Relaxed structures from a DFT study of EtNH2 adsorbed on bare Ru(0001)

They can include metastable forms and reference structures, such as a clean host or a free molecule. Learned potentials proposed many of the starting structures, and made any amorphous part.

A slab (C2H7NRu64), relaxed in r2SCAN+rVV10 with the first 32 atoms held:
74
Lattice="10.788 0 0 -5.394 9.3427 0 0 0 27" pbc="T T F"
Ru 0 1.557 5
Ru 2.697 1.557 5
Ru 5.394 1.557 5
Ru 8.091 1.557 5
Ru -1.349 3.893 5
Ru 1.349 3.893 5
Ru 4.045 3.893 5
Ru 6.743 3.893 5
Ru -2.697 6.229 5
Ru 0 6.229 5
Ru 2.697 6.229 5
Ru 5.394 6.229 5
Ru -4.045 8.564 5
Ru -1.349 8.564 5
Ru 1.349 8.564 5
Ru 4.045 8.564 5
Ru 1.349 0.779 7.126
Ru 4.045 0.779 7.126
Ru 6.743 0.779 7.126
Ru 9.44 0.779 7.126
Ru 0 3.114 7.126
Ru 2.697 3.114 7.126
Ru 5.394 3.114 7.126
Ru 8.091 3.114 7.126
Ru -1.349 5.45 7.126
Ru 1.349 5.45 7.126
Ru 4.045 5.45 7.126
Ru 6.743 5.45 7.126
Ru -2.697 7.786 7.126
Ru 0 7.786 7.126
Ru 2.697 7.786 7.126
Ru 5.394 7.786 7.126
Ru 2.704 1.552 9.247
Ru 5.402 1.551 9.246
Ru 8.101 1.551 9.247
Ru 1.359 3.888 9.243
Ru 6.753 3.886 9.243
Ru -2.687 6.224 9.247
Ru 0.011 6.223 9.245
Ru 2.704 6.224 9.246
Ru 5.404 6.224 9.248
Ru -4.039 8.561 9.248
Ru -1.341 8.561 9.24
Ru 1.357 8.558 9.247
Ru 4.056 8.561 9.241
Ru 0.009 1.55 9.25
Ru -1.341 3.889 9.251
Ru 4.053 3.886 9.251
Ru 4.078 0.777 11.287
Ru 6.748 0.773 11.3
Ru 9.416 0.767 11.288
Ru -0.007 3.129 11.296
Ru 2.724 3.133 11.292
Ru 5.397 3.107 11.296
Ru 8.091 3.109 11.292
Ru 1.357 5.448 11.297
Ru -1.344 5.458 11.297
Ru 4.047 5.45 11.298
Ru 6.75 5.452 11.296
Ru -2.681 7.757 11.286
Ru -0.004 7.785 11.299
Ru 2.709 7.788 11.299
Ru 5.387 7.759 11.29
Ru 1.353 0.783 11.361
N 1.423 0.698 13.566
H -0.019 3.115 13.579
H 2.207 0.067 13.717
H 0.59 0.189 13.857
H 2.382 2.515 13.962
C 1.59 1.905 14.414
C 0.307 2.687 14.542
H -0.512 2.066 14.913
H 0.443 3.531 15.219
H 1.937 1.596 15.406

A slab (C2H7NRu64), relaxed in r2SCAN+rVV10 with the first 32 atoms held:
74
Lattice="10.788 0 0 -5.394 9.3427 0 0 0 27" pbc="T T F"
Ru 0 1.557 5
Ru 2.697 1.557 5
Ru 5.394 1.557 5
Ru 8.091 1.557 5
Ru -1.349 3.893 5
Ru 1.349 3.893 5
Ru 4.045 3.893 5
Ru 6.743 3.893 5
Ru -2.697 6.229 5
Ru 0 6.229 5
Ru 2.697 6.229 5
Ru 5.394 6.229 5
Ru -4.045 8.564 5
Ru -1.349 8.564 5
Ru 1.349 8.564 5
Ru 4.045 8.564 5
Ru 1.349 0.779 7.126
Ru 4.045 0.779 7.126
Ru 6.743 0.779 7.126
Ru 9.44 0.779 7.126
Ru 0 3.114 7.126
Ru 2.697 3.114 7.126
Ru 5.394 3.114 7.126
Ru 8.091 3.114 7.126
Ru -1.349 5.45 7.126
Ru 1.349 5.45 7.126
Ru 4.045 5.45 7.126
Ru 6.743 5.45 7.126
Ru -2.697 7.786 7.126
Ru 0 7.786 7.126
Ru 2.697 7.786 7.126
Ru 5.394 7.786 7.126
Ru 0.01 1.552 9.248
Ru 2.705 1.553 9.247
Ru 8.1 1.551 9.249
Ru -1.338 3.888 9.249
Ru 1.359 3.886 9.239
Ru 4.054 3.887 9.248
Ru 6.752 3.887 9.242
Ru 0.01 6.224 9.247
Ru 2.704 6.225 9.246
Ru 5.404 6.224 9.248
Ru -4.037 8.56 9.247
Ru -1.338 8.559 9.24
Ru 1.358 8.558 9.247
Ru 4.057 8.559 9.239
Ru 5.402 1.551 9.251
Ru -2.688 6.225 9.251
Ru 4.077 0.783 11.29
Ru 6.749 0.772 11.299
Ru 9.419 0.776 11.288
Ru -0.008 3.133 11.288
Ru 2.718 3.136 11.29
Ru 5.395 3.111 11.297
Ru 8.101 3.109 11.296
Ru -1.339 5.448 11.299
Ru 1.352 5.437 11.3
Ru 4.048 5.449 11.298
Ru 6.746 5.451 11.297
Ru -2.685 7.756 11.29
Ru 0.003 7.784 11.297
Ru 2.71 7.79 11.3
Ru 5.386 7.757 11.29
Ru 1.359 0.773 11.355
N 1.34 0.786 13.547
H 0.454 0.358 13.813
H 1.274 1.767 13.812
H 3.377 0.62 13.966
H -2.901 8.441 13.962
C 2.446 0.142 14.291
C 2.272 0.239 15.795
H 2.24 1.281 16.121
H -4.043 9.091 16.117
H -2.287 9.096 16.301

A slab (C2H7NRu64), relaxed in r2SCAN+rVV10 with the first 32 atoms held:
74
Lattice="10.788 0 0 -5.394 9.3427 0 0 0 27" pbc="T T F"
Ru 0 1.557 5
Ru 2.697 1.557 5
Ru 5.394 1.557 5
Ru 8.091 1.557 5
Ru -1.349 3.893 5
Ru 1.349 3.893 5
Ru 4.045 3.893 5
Ru 6.743 3.893 5
Ru -2.697 6.229 5
Ru 0 6.229 5
Ru 2.697 6.229 5
Ru 5.394 6.229 5
Ru -4.045 8.564 5
Ru -1.349 8.564 5
Ru 1.349 8.564 5
Ru 4.045 8.564 5
Ru 1.349 0.779 7.126
Ru 4.045 0.779 7.126
Ru 6.743 0.779 7.126
Ru 9.44 0.779 7.126
Ru 0 3.114 7.126
Ru 2.697 3.114 7.126
Ru 5.394 3.114 7.126
Ru 8.091 3.114 7.126
Ru -1.349 5.45 7.126
Ru 1.349 5.45 7.126
Ru 4.045 5.45 7.126
Ru 6.743 5.45 7.126
Ru -2.697 7.786 7.126
Ru 0 7.786 7.126
Ru 2.697 7.786 7.126
Ru 5.394 7.786 7.126
Ru 2.705 1.552 9.241
Ru 8.099 1.55 9.242
Ru -1.339 3.889 9.247
Ru 1.359 3.888 9.248
Ru 4.053 3.888 9.243
Ru 6.751 3.888 9.249
Ru 0.008 6.226 9.24
Ru 2.707 6.223 9.248
Ru 5.404 6.224 9.237
Ru -4.034 8.559 9.248
Ru -1.339 8.559 9.247
Ru 1.356 8.558 9.249
Ru 4.054 8.558 9.249
Ru 0.012 1.551 9.251
Ru 5.405 1.552 9.252
Ru -2.688 6.226 9.251
Ru 1.331 0.797 11.289
Ru 4.063 0.798 11.298
Ru 6.752 0.774 11.295
Ru 9.449 0.771 11.296
Ru 0.009 3.114 11.3
Ru 2.698 3.112 11.295
Ru 5.399 3.12 11.297
Ru 8.094 3.116 11.296
Ru -1.333 5.422 11.288
Ru 1.348 5.45 11.298
Ru 6.733 5.42 11.287
Ru 4.058 5.451 11.3
Ru 0.029 7.778 11.29
Ru 2.702 7.781 11.3
Ru 5.375 7.784 11.288
Ru -2.687 7.783 11.362
H 4.012 0.783 13.578
N -2.722 7.68 13.57
H -2.884 6.686 13.719
H -0.663 7.75 13.943
H -3.574 8.153 13.866
C -1.582 8.127 14.41
C 3.852 0.285 14.549
H 2.921 0.681 14.962
H 4.68 0.587 15.191
H -1.663 7.661 15.399

A slab (C2H7NRu64), relaxed in rev-vdW-DF2 with the first 32 atoms held:
74
Lattice="10.8452 0 0 -5.4226 9.3922 0 0 0 27.1431" pbc="T T F"
Ru 0 1.565 5.026
Ru 2.711 1.565 5.026
Ru 5.423 1.565 5.026
Ru 8.134 1.565 5.026
Ru -1.356 3.914 5.026
Ru 1.356 3.914 5.026
Ru 4.066 3.914 5.026
Ru 6.779 3.914 5.026
Ru -2.711 6.262 5.026
Ru 0 6.262 5.026
Ru 2.711 6.262 5.026
Ru 5.423 6.262 5.026
Ru -4.066 8.609 5.026
Ru -1.356 8.609 5.026
Ru 1.356 8.609 5.026
Ru 4.066 8.609 5.026
Ru 1.356 0.783 7.164
Ru 4.066 0.783 7.164
Ru 6.779 0.783 7.164
Ru 9.49 0.783 7.164
Ru 0 3.131 7.164
Ru 2.711 3.131 7.164
Ru 5.423 3.131 7.164
Ru 8.134 3.131 7.164
Ru -1.356 5.479 7.164
Ru 1.356 5.479 7.164
Ru 4.066 5.479 7.164
Ru 6.779 5.479 7.164
Ru -2.711 7.827 7.164
Ru 0 7.827 7.164
Ru 2.711 7.827 7.164
Ru 5.423 7.827 7.164
Ru 0.007 1.561 9.296
Ru 2.719 1.562 9.296
Ru 5.428 1.561 9.298
Ru 8.142 1.561 9.296
Ru -1.347 3.909 9.296
Ru 1.364 3.908 9.287
Ru 4.073 3.909 9.296
Ru 6.786 3.909 9.29
Ru -2.704 6.26 9.298
Ru 0.008 6.258 9.295
Ru 2.717 6.259 9.294
Ru 5.43 6.258 9.296
Ru -4.06 8.605 9.295
Ru -1.348 8.605 9.289
Ru 1.363 8.605 9.295
Ru 4.076 8.606 9.287
Ru 9.468 0.78 11.35
Ru -0.008 3.151 11.35
Ru 1.364 0.778 11.417
Ru 4.096 0.786 11.351
Ru 6.782 0.777 11.36
Ru 5.423 3.128 11.358
Ru 8.141 3.127 11.357
Ru 2.728 3.152 11.352
Ru -1.349 5.479 11.36
Ru 1.357 5.468 11.361
Ru 4.067 5.479 11.359
Ru 6.78 5.48 11.357
Ru -2.7 7.8 11.351
Ru 0 7.827 11.359
Ru 2.722 7.831 11.361
Ru 5.413 7.801 11.352
N 1.317 0.804 13.615
H 0.419 0.369 13.864
H 1.235 1.798 13.865
H 3.354 0.66 14.081
H -2.946 8.515 14.081
C 2.413 0.178 14.397
C 2.205 0.297 15.899
H 2.159 1.352 16.212
H -4.149 9.194 16.212
H -2.384 9.214 16.436

A slab (C2H7NRu64), relaxed in vdW-DF2 with the first 32 atoms held:
74
Lattice="11.1785 0 0 -5.5893 9.6809 0 0 0 27.9774" pbc="T T F"
Ru 0 1.613 5.181
Ru 2.795 1.613 5.181
Ru 5.589 1.613 5.181
Ru 8.384 1.613 5.181
Ru -1.398 4.034 5.181
Ru 1.398 4.034 5.181
Ru 4.191 4.034 5.181
Ru 6.987 4.034 5.181
Ru -2.795 6.455 5.181
Ru 0 6.455 5.181
Ru 2.795 6.455 5.181
Ru 5.589 6.455 5.181
Ru -4.191 8.874 5.181
Ru -1.398 8.874 5.181
Ru 1.398 8.874 5.181
Ru 4.191 8.874 5.181
Ru 1.398 0.807 7.384
Ru 4.191 0.807 7.384
Ru 6.987 0.807 7.384
Ru 9.782 0.807 7.384
Ru 0 3.227 7.384
Ru 2.795 3.227 7.384
Ru 5.589 3.227 7.384
Ru 8.384 3.227 7.384
Ru -1.398 5.647 7.384
Ru 1.398 5.647 7.384
Ru 4.191 5.647 7.384
Ru 6.987 5.647 7.384
Ru -2.795 8.068 7.384
Ru 0 8.068 7.384
Ru 2.795 8.068 7.384
Ru 5.589 8.068 7.384
Ru 0.01 1.608 9.585
Ru 2.799 1.609 9.585
Ru 5.594 1.609 9.582
Ru 8.391 1.609 9.581
Ru -1.39 4.03 9.581
Ru 1.405 4.028 9.572
Ru 4.198 4.029 9.581
Ru 6.993 4.03 9.574
Ru -2.788 6.452 9.582
Ru 0.008 6.451 9.579
Ru 2.799 6.452 9.579
Ru 5.596 6.451 9.581
Ru -4.186 8.873 9.585
Ru -1.391 8.871 9.573
Ru 1.404 8.869 9.58
Ru 4.201 8.871 9.572
Ru 4.225 0.81 11.695
Ru 6.99 0.8 11.706
Ru 9.754 0.805 11.695
Ru 5.589 3.224 11.704
Ru 8.392 3.223 11.703
Ru -0.012 3.252 11.695
Ru 2.814 3.252 11.698
Ru -1.39 5.648 11.706
Ru 1.399 5.635 11.707
Ru 4.191 5.647 11.705
Ru 6.989 5.649 11.704
Ru -2.781 8.037 11.695
Ru 5.578 8.038 11.697
Ru -0.002 8.069 11.705
Ru 2.806 8.072 11.707
Ru 1.406 0.801 11.782
N 1.319 0.841 14.079
H 0.429 0.398 14.313
H 1.216 1.828 14.32
H 3.345 0.729 14.633
H -3.092 8.867 14.623
C 2.413 0.235 14.916
C 2.152 0.367 16.422
H 2.076 1.417 16.718
H -4.363 9.541 16.708
H -2.618 9.596 16.985
